Relaxed structures: Fm-3m Au(111) on Pnnm InS(010)

9 cells of Au(111) on 4 of InS(010), with [1-10] along [100]; the film is strained by +4.7% and +2.9% in the plane and −4.9% along its normal. The learned potential PET-MAD placed the film on the substrate, for up to three pairs of terminations. DFT then relaxed up to 6 Å on each side of the interface, with the rest of the substrate held and the rest of the film rigid, and the same atoms of each slab alone.

The interface (Au45In40S40), relaxed in r2SCAN+rVV10:
125
Lattice="0 8.9754 0 -7.9088 -4.4877 0 0 0 50.4" pbc="T T F"
S -5.947 -2.648 6.963
S -5.947 1.839 6.963
S -1.993 1.839 6.963
S -1.993 6.327 6.963
In -3.974 0.786 7.947
In -0.019 0.785 7.947
In -3.974 5.273 7.947
In -0.019 5.273 7.947
In -7.908 -0.563 10.374
In -3.953 -0.563 10.374
In -7.908 3.924 10.374
In -3.953 3.924 10.374
S -5.932 -2.159 10.71
S -5.932 2.329 10.71
S -1.977 2.329 10.71
S -1.977 6.816 10.71
S -3.954 0.085 12.806
S 0 0.085 12.806
S -3.954 4.572 12.806
S 0 4.572 12.806
In -5.932 -2.804 13.167
In -5.932 1.684 13.167
In -1.977 1.684 13.167
In -1.977 6.171 13.167
In -5.932 -1.684 15.717
In -5.932 2.804 15.717
In -1.977 2.804 15.717
In -1.977 7.292 15.717
S -3.954 -0.085 16.078
S -3.954 4.403 16.078
S 0 4.403 16.078
S 0 8.891 16.078
S -5.932 -2.328 18.156
S -5.932 2.159 18.156
S -1.977 2.159 18.156
S -1.977 6.647 18.156
In -3.954 0.56 18.517
In 0 0.56 18.517
In -3.954 5.048 18.517
In 0 5.048 18.517
In -3.954 -0.56 21.067
In -3.954 3.928 21.067
In 0 3.928 21.067
In 0 8.415 21.067
S -5.932 -2.159 21.428
S -5.932 2.328 21.428
S -1.977 2.328 21.428
S -1.977 6.816 21.428
S -3.954 0.085 23.506
S 0 0.085 23.506
S -3.954 4.572 23.506
S 0 4.572 23.506
In -5.932 -2.804 23.867
In -5.932 1.684 23.867
In -1.977 1.684 23.867
In -1.977 6.171 23.867
In -5.932 -1.684 26.417
In -5.932 2.804 26.417
In -1.977 2.804 26.417
In -1.977 7.292 26.417
S -3.954 -0.085 26.778
S -3.954 4.403 26.778
S 0 4.403 26.778
S 0 8.891 26.778
S -5.909 2.144 28.85
S -5.924 -2.299 28.878
S -1.991 2.14 28.852
S -1.986 6.688 28.891
In -7.904 -3.91 29.214
In -3.944 0.479 29.228
In -3.952 5.059 29.229
In -0.001 5.087 29.206
In -3.941 3.807 31.763
In -7.745 4.042 31.823
In -0.113 4.018 31.785
In -3.965 -0.408 31.927
S -5.957 2.193 31.999
S -1.909 2.203 32.011
S -6.026 -2.049 32.21
S -1.854 6.905 32.407
Au -6.479 5.286 34.15
Au -1.09 5.221 34.18
Au -6.463 -0.575 34.351
Au -1.093 -0.493 34.351
Au -3.834 0.771 34.391
Au -6.307 2.355 34.409
Au -1.384 2.366 34.395
Au -3.845 4.089 34.427
Au -3.832 -2.08 34.508
Au -5.625 -2.152 36.616
Au -0.279 0.898 36.595
Au -3.033 2.385 36.64
Au -5.619 3.902 36.641
Au -0.338 3.868 36.577
Au -0.279 6.837 36.574
Au -2.863 -0.596 36.668
Au -5.596 0.837 36.659
Au -2.854 5.386 36.662
Au -7.328 -2.125 38.867
Au -4.691 -0.629 38.867
Au -7.328 0.867 38.867
Au -2.055 0.867 38.867
Au -4.691 2.363 38.867
Au -7.328 3.859 38.867
Au -2.055 3.859 38.867
Au -4.691 5.355 38.867
Au -2.055 6.851 38.867
Au -6.442 -3.622 41.12
Au -3.806 -2.126 41.12
Au -6.442 -0.63 41.12
Au -1.169 -0.63 41.12
Au -3.806 0.866 41.12
Au -6.442 2.362 41.12
Au -1.169 2.362 41.12
Au -3.806 3.858 41.12
Au -1.169 5.354 41.12
Au -5.553 -2.122 43.414
Au -2.916 -0.626 43.414
Au -5.553 0.87 43.414
Au -0.28 0.87 43.414
Au -2.916 2.366 43.414
Au -5.553 3.862 43.414
Au -0.28 3.861 43.414
Au -2.916 5.357 43.414
Au -0.28 6.853 43.414

The strained slab of Fm-3m Au(111) alone (Au45), relaxed in r2SCAN+rVV10:
45
Lattice="0 8.9754 0 -7.9088 -4.4877 0 0 0 22.4" pbc="T T F"
Au -6.479 -3.628 6.705
Au -3.845 -2.126 6.705
Au -6.477 -0.635 6.705
Au -1.208 -0.633 6.705
Au -3.842 0.867 6.705
Au -6.479 2.359 6.705
Au -1.206 2.36 6.705
Au -3.84 3.858 6.704
Au -1.206 5.352 6.705
Au -5.578 -2.115 8.962
Au -2.941 -0.618 8.961
Au -5.577 0.877 8.961
Au -0.304 0.878 8.961
Au -2.94 2.375 8.961
Au -5.576 3.869 8.961
Au -0.304 3.871 8.961
Au -2.941 5.367 8.961
Au -0.303 6.863 8.961
Au -7.314 -2.103 11.197
Au -4.677 -0.607 11.197
Au -7.314 0.889 11.197
Au -2.041 0.889 11.197
Au -4.677 2.385 11.197
Au -7.314 3.881 11.197
Au -2.041 3.881 11.197
Au -4.677 5.377 11.197
Au -2.041 6.873 11.197
Au -6.428 -3.6 13.45
Au -3.792 -2.104 13.45
Au -6.428 -0.608 13.45
Au -1.155 -0.608 13.45
Au -3.792 0.888 13.45
Au -6.428 2.384 13.45
Au -1.155 2.384 13.45
Au -3.792 3.88 13.45
Au -1.155 5.376 13.45
Au -5.539 -2.1 15.744
Au -2.902 -0.604 15.744
Au -5.539 0.892 15.744
Au -0.266 0.892 15.744
Au -2.902 2.388 15.744
Au -5.539 3.883 15.744
Au -0.266 3.883 15.744
Au -2.902 5.379 15.744
Au -0.266 6.875 15.744
